Relaxed structures from a DFT study of amorphous Cu50Ta50

They can include metastable forms and reference structures, such as a clean host or a free molecule. Learned potentials proposed many of the starting structures, and made any amorphous part.

A host's cell (Cu50Ta50), relaxed in r2SCAN with forces of up to 0.21 eV/Å left:
100
Lattice="11.5489 0.0043 -0.0357 0.0044 11.2654 -0.0137 -0.0355 -0.0153 11.5516" pbc="T T T"
Ta 9.26 2.897 -0.008
Cu 3.532 8.249 0.034
Ta 0.056 1.239 0.174
Cu 4.792 6.009 0.203
Ta 2.525 10.852 0.288
Ta 0.432 4.064 0.472
Ta 8.948 7.591 0.666
Cu 2.162 6.325 0.85
Ta 7.354 5.043 0.923
Cu 11.403 6.792 0.921
Ta 9.147 0.186 1.222
Ta 6.223 7.92 1.192
Ta 6.694 2.308 1.363
Cu 1.464 8.759 1.428
Cu 6.31 11.033 1.488
Cu 9.856 4.97 1.725
Cu 4.152 1.607 1.905
Ta 3.459 4.179 1.893
Cu 4.353 9.734 1.871
Cu 1.674 2.115 2.038
Cu 0.28 11.045 2.212
Cu 3.852 7.241 2.304
Cu 10.574 8.845 2.361
Ta 10.379 2.309 2.482
Cu 5.583 5.638 2.727
Ta 7.864 9.428 2.869
Cu 2.551 0.032 3.009
Ta 1.123 4.48 3.235
Ta 8.108 6.662 3.242
Cu 7.712 0.968 3.287
Cu 10.734 6.55 3.282
Cu 1.606 7.141 3.259
Ta 8.05 3.748 3.359
Cu 5.337 3.307 3.594
Ta 5.066 0.039 3.949
Cu 3.342 9.046 3.903
Cu 0.926 9.478 3.939
Ta 10.041 10.795 4.126
Ta 5.71 8.065 4.157
Ta 3.14 2.38 4.512
Ta 3.417 5.585 4.547
Ta 0.576 1.503 4.61
Ta 10.485 4.05 4.736
Cu 9.71 8.298 4.766
Cu 9.159 1.712 5.051
Ta 6.561 5.264 5.176
Cu 6.714 2.329 5.276
Ta 7.269 10.751 5.412
Ta 0.441 6.478 5.502
Cu 9.098 6.054 5.645
Ta 2.614 10.924 5.578
Cu 2.566 7.977 5.861
Cu 0.144 8.99 6.107
Ta 1.308 3.93 6.197
Cu 8.557 3.75 6.37
Ta 7.499 8.173 6.517
Ta 4.903 9.513 6.529
Ta 4.966 1 6.64
Ta 4.334 3.855 6.682
Ta 4.982 6.689 6.712
Cu 0.288 11.226 6.774
Ta 9.41 10.356 6.935
Ta 10.631 2.123 7.098
Cu 10.061 7.583 7.201
Cu 7.974 1.392 7.332
Cu 2.562 5.939 7.308
Ta 2.302 1.738 7.485
Cu 6.633 3.388 7.644
Ta 10.658 5.058 7.671
Cu 1.887 9.681 7.667
Ta 7.691 5.724 8.05
Cu 0.861 7.384 8.08
Cu 3.42 8.121 8.281
Ta 6.804 10.62 8.407
Cu 11.117 9.397 8.589
Cu 2.569 3.963 8.707
Cu 8.954 3.181 8.835
Ta 3.793 10.959 8.977
Ta 4.927 2.298 9.124
Ta 5.838 8.118 9.054
Ta 4.94 5.251 9.192
Ta 8.726 8.405 9.204
Ta 0.912 0.132 9.39
Ta 0.01 2.926 9.495
Ta 9.562 0.415 9.572
Cu 0.802 5.438 9.717
Cu 2.808 6.671 9.934
Cu 7.062 3.867 10.137
Cu 11.117 7.452 10.108
Cu 1.693 8.92 10.08
Ta 9.616 5.384 10.385
Cu 7.249 1.307 10.48
Cu 7.12 6.514 10.489
Ta 2.587 2.061 10.682
Cu 2.862 4.571 10.954
Cu 5.088 9.831 10.976
Ta 7.65 9.941 11.093
Cu 4.917 0.904 11.312
Cu 4.984 3.481 11.443
Ta 10.959 9.721 11.357

A host's cell (Cu50Ta50), relaxed in r2SCAN with forces of up to 0.23 eV/Å left:
100
Lattice="11.3209 0.1231 -0.2699 0.1241 11.5212 -0.0477 -0.2719 -0.0471 11.5245" pbc="T T T"
Ta 7.057 7.906 -0.185
Ta 6.541 10.997 -0.073
Cu 8.09 3.582 0.193
Ta 6.052 5.231 0.155
Ta 10.898 3.405 0.279
Cu 4.35 0.97 0.638
Cu 4.098 3.449 0.606
Cu 2.599 6.329 0.668
Cu 1.958 1.989 0.756
Cu 8.897 10.122 0.783
Cu 4.61 7.562 1.194
Ta 10.938 0.639 1.268
Cu 6.575 2.068 1.327
Cu 11.309 9.45 1.404
Ta 9.115 5.688 1.497
Cu 1.885 4.272 1.693
Cu 0.373 6.921 1.793
Cu 4.597 10.41 1.814
Cu 2.355 11.481 2.002
Cu 4.29 5.232 2.209
Cu 9.134 8.115 2.176
Ta 2.443 8.835 2.156
Cu 8.181 0.505 2.275
Cu 6.923 9.737 2.274
Ta 9.388 2.978 2.406
Ta 6.723 6.988 2.548
Ta 6.776 4.305 2.664
Cu 3.561 1.977 2.767
Cu 5.727 0.765 3.105
Ta 0.925 2.067 3.226
Cu 2.357 6.418 3.227
Cu 9.681 10.23 3.171
Cu 4.878 8.633 3.436
Ta 0.069 4.833 3.533
Cu 2.813 4.049 3.933
Ta 11.225 7.732 4.021
Ta 0.824 10.338 4.039
Cu 10.065 1.024 4.141
Cu 7.584 2.239 4.108
Cu 5.052 3.212 4.215
Ta 8.718 5.813 4.313
Ta 3.484 11.118 4.274
Ta 7.895 8.681 4.503
Ta 4.888 6.08 4.571
Cu 5.959 10.504 4.597
Cu 8.108 11.426 4.638
Cu 9.598 3.404 5.064
Ta 2.828 8.431 5.1
Cu 0.901 3.284 5.485
Cu 6.905 4.168 5.48
Cu 0.854 0.867 5.639
Ta 3.138 2.028 5.71
Ta 2.206 5.749 5.767
Ta 5.854 1.355 5.88
Cu 5.273 8.687 5.893
Ta 10.291 10.466 5.899
Ta 11.088 5.397 6.272
Ta 9.49 7.687 6.35
Cu 1.908 10.44 6.443
Ta 6.726 6.808 6.489
Cu 8.381 1.485 6.588
Ta 4.55 4.312 6.755
Ta 7.616 10.067 6.952
Ta 4.581 10.924 6.993
Ta 10.82 2.217 7.111
Ta 0.914 8.095 7.078
Cu 4.06 7.064 7.344
Ta 8.661 4.895 7.383
Cu 6.629 3.072 7.743
Ta 1.963 3.454 8.019
Cu 4.418 1.984 8.138
Ta 2.163 0.695 8.234
Cu 9.964 9.266 8.364
Cu 9.406 0.216 8.457
Cu 0.529 10.505 8.499
Cu 2.035 6.032 8.557
Ta 6.702 0.508 8.703
Ta 2.959 9.243 8.673
Ta 10.807 6.772 8.758
Ta 8.066 7.606 8.768
Ta 5.667 8.93 8.81
Cu 10.953 4.209 8.98
Ta 6.196 5.602 9.014
Ta 8.754 2.741 9.165
Cu 4.01 4.234 9.527
Cu 4.405 11.411 9.683
Cu 8.089 10.016 9.863
Ta 0.179 1.55 10.044
Ta 3.926 6.881 10.143
Cu 3.005 2.023 10.228
Ta 8.79 5.377 10.27
Ta 5.797 2.373 10.378
Ta 10.639 10.533 10.511
Cu 1.785 4.145 10.666
Ta 1.23 8.236 10.768
Ta 2.082 10.933 10.982
Ta 9.716 7.931 11.12
Cu 4.167 9.327 11.118
Ta 8.44 1.061 11.163
Cu 0.028 5.613 11.363

A host's cell (Cu50Ta50), relaxed in r2SCAN with forces of up to 0.25 eV/Å left:
100
Lattice="11.1374 0.1436 0.3756 0.1471 11.5456 0.0624 0.379 0.0639 11.6155" pbc="T T T"
Cu 2.242 6.525 0.132
Ta 4.785 9.083 0.326
Ta 2.883 11.478 0.313
Cu 5.529 11.488 0.841
Cu 9.467 0.305 1.207
Cu 9.095 7.541 1.178
Ta 4.489 4.654 1.325
Cu 0.266 3.896 1.433
Ta 6.974 3.526 1.469
Ta 1.863 8.841 1.605
Cu 4.064 7.199 1.78
Ta 2.383 2.391 1.851
Cu 9.223 5.123 1.899
Cu 7.305 0.793 1.959
Cu 11.169 6.763 2.023
Ta 7.325 9.581 1.958
Ta 6.737 6.452 2.109
Ta 0.644 0.132 2.247
Ta 2.049 5.36 2.542
Ta 4.944 1.84 2.569
Ta 10.254 9.549 2.691
Ta 3.949 10.363 2.699
Ta 9.712 2.48 2.785
Cu 0.64 7.615 3.696
Cu 5.863 4.042 3.819
Cu 4.472 5.912 3.805
Ta 8.902 7.229 3.752
Cu 2.996 7.843 3.849
Cu 9.026 11.633 3.784
Cu 8.206 4.424 3.92
Cu 10.625 5.145 3.92
Ta 5.76 8.337 3.909
Cu 7.272 2.05 3.97
Cu 3.491 3.648 4.007
Ta 0.953 2.98 4.243
Cu 1.473 9.869 4.152
Ta 5.997 11.265 4.417
Ta 2.826 0.86 4.46
Cu 7.993 9.57 4.649
Cu 2.261 5.609 5.077
Cu 6.678 6.027 5.056
Ta 11.056 0.586 5.205
Cu 9.265 2.433 5.332
Cu 5.071 2.2 5.386
Ta 3.792 9.735 5.418
Cu 10.598 6.795 5.733
Cu 4.38 7.25 5.845
Ta 10.137 9.547 6.011
Cu 7.107 3.228 6.081
Ta 7.837 0.41 6.174
Ta 9.173 4.855 6.305
Cu 5.095 4.7 6.382
Ta 1.584 7.908 6.352
Ta 2.945 3.368 6.647
Ta 8.032 7.507 6.61
Cu 1.594 10.518 6.613
Cu 1.555 1.344 6.853
Cu 10.92 3.103 6.923
Cu 0.719 5.236 6.907
Ta 6.284 9.704 6.927
Ta 4.134 0.34 7.013
Cu 3.139 5.945 7.398
Ta 10.241 0.31 7.692
Cu 7.137 4.94 7.811
Cu 10.393 7.464 7.945
Ta 5.575 6.886 7.997
Ta 3.551 9.074 8.122
Ta 5.65 2.468 8.315
Ta 8.538 2.59 8.445
Ta 8.685 9.505 8.619
Cu 7.331 0.215 8.651
Cu 1.77 4.486 8.969
Ta 9.799 5.123 9.015
Ta 1.879 11.479 9.148
Cu 7.834 6.867 9.249
Ta 1.559 6.979 9.153
Ta 11.466 9.528 9.183
Ta 3.041 2.153 9.309
Ta 11.327 2.645 9.326
Ta 4.294 4.773 9.524
Cu 6.126 8.828 9.504
Ta 5.072 11.343 9.739
Cu 4.095 7.424 10.094
Ta 9.838 0.386 10.26
Ta 6.974 4.206 10.255
Cu 9.932 7.534 10.294
Cu 2.676 9.286 10.572
Ta 7.315 1.488 10.925
Cu 7.452 10.458 10.855
Cu 5.923 6.465 11.21
Ta 4.828 2.437 11.337
Ta 11.245 5.42 11.341
Cu 7.654 8.133 11.341
Ta 9.522 3.18 11.391
Cu 2.522 4.111 11.377
Cu 0.591 8.107 11.358
Ta 0.869 1.736 11.455
Cu 8.521 5.774 11.482
Cu 0.752 10.556 11.503
Cu 9.667 9.689 11.585

A host's cell (Cu50Ta50), relaxed in r2SCAN with forces of up to 0.26 eV/Å left:
100
Lattice="11.3903 -0.0814 0.0945 -0.0806 11.4933 0.0145 0.0955 0.0146 11.4784" pbc="T T T"
Cu 4.374 9.621 0.215
Ta 1.712 8.561 0.347
Cu 7.876 0.826 0.375
Ta 6.754 3.341 0.393
Ta 11.235 1.378 0.466
Cu 10.795 6.393 0.875
Cu 3.881 7.158 1.05
Ta 8.285 7.724 1.4
Cu 6.683 10.189 1.377
Ta 0.385 4.035 1.546
Ta 3.174 4.724 1.72
Ta 8.906 4.819 1.688
Ta 9.46 11.126 1.949
Ta 6.125 5.598 1.951
Ta 2.383 1.982 2.127
Cu 9.115 2.339 2.071
Cu 4.919 2.703 2.103
Cu 1.533 6.665 2.118
Ta 0.929 10.899 2.083
Ta 10.62 8.556 2.272
Ta 4.063 11.199 2.319
Cu 3.108 8.898 2.475
Ta 6.664 1.026 2.674
Ta 5.748 8.196 2.798
Cu 10.811 6.141 3.332
Ta 11.306 1.713 3.589
Ta 7.273 3.736 3.771
Ta 8.139 9.462 3.757
Ta 8.272 6.516 3.946
Ta 3.574 6.596 3.899
Cu 8.747 0.941 4.012
Cu 9.918 3.97 4.038
Ta 1.44 4.679 4.022
Ta 1.218 8.517 4.057
Cu 5.862 10.447 4.198
Ta 4.38 3.888 4.267
Ta 1.956 11.34 4.502
Ta 10.57 10.563 4.631
Ta 4.535 1.059 4.702
Cu 5.961 5.942 4.773
Cu 10.213 7.942 5.035
Cu 2.238 2.405 5.056
Ta 3.673 9.225 5.167
Cu 6.3 8.339 5.444
Cu 6.689 2.052 5.581
Cu 9.632 1.94 5.841
Cu 10.615 5.685 5.812
Cu 7.606 11.379 5.798
Cu 0.062 3.499 5.914
Cu 1.687 6.928 6.025
Cu 0.485 1.003 6.197
Cu 2.879 4.774 6.213
Cu 8.866 4.101 6.522
Cu 5.447 10.572 6.617
Ta 8.707 9.214 6.664
Ta 0.887 9.633 6.71
Cu 4.229 2.701 6.812
Ta 7.775 6.613 6.795
Ta 6.2 4.298 6.886
Ta 4.512 6.726 6.876
Ta 3.046 0.103 7.121
Cu 9.906 0.006 7.244
Cu 10.71 7.47 7.478
Cu 8.065 1.922 7.603
Ta 1.827 2.733 7.596
Cu 3.498 9.103 7.689
Cu 5.64 1.121 7.893
Ta 0.672 5.176 8.152
Cu 7.459 11 8.181
Cu 1.819 7.429 8.347
Ta 6.065 8.696 8.291
Cu 9.459 5.556 8.561
Ta 10.532 2.734 8.657
Cu 10.527 9.655 8.71
Ta 3.505 4.771 8.794
Ta 0.759 0.497 8.897
Ta 6.343 5.941 9.111
Cu 7.975 3.792 9.217
Cu 3.594 1.672 9.262
Ta 8.501 8.081 9.254
Cu 5.549 3.278 9.388
Cu 1.906 9.686 9.397
Cu 4.372 10.723 9.359
Ta 9.448 0.365 9.795
Cu 7.151 1.527 9.751
Ta 3.908 7.549 9.77
Ta 11.101 7.401 10.092
Cu 6.639 10.371 10.35
Ta 1.577 3.156 10.409
Cu 10.751 4.683 10.601
Cu 8.403 5.823 10.856
Ta 1.861 5.887 10.905
Cu 9.298 2.858 11.091
Cu 4.806 5.337 11.119
Ta 2.536 0.199 11.208
Ta 6.288 7.752 11.25
Ta 11.225 10.192 11.182
Cu 3.98 3.042 11.307
Cu 8.712 9.708 11.287
Ta 5.349 0.866 11.489
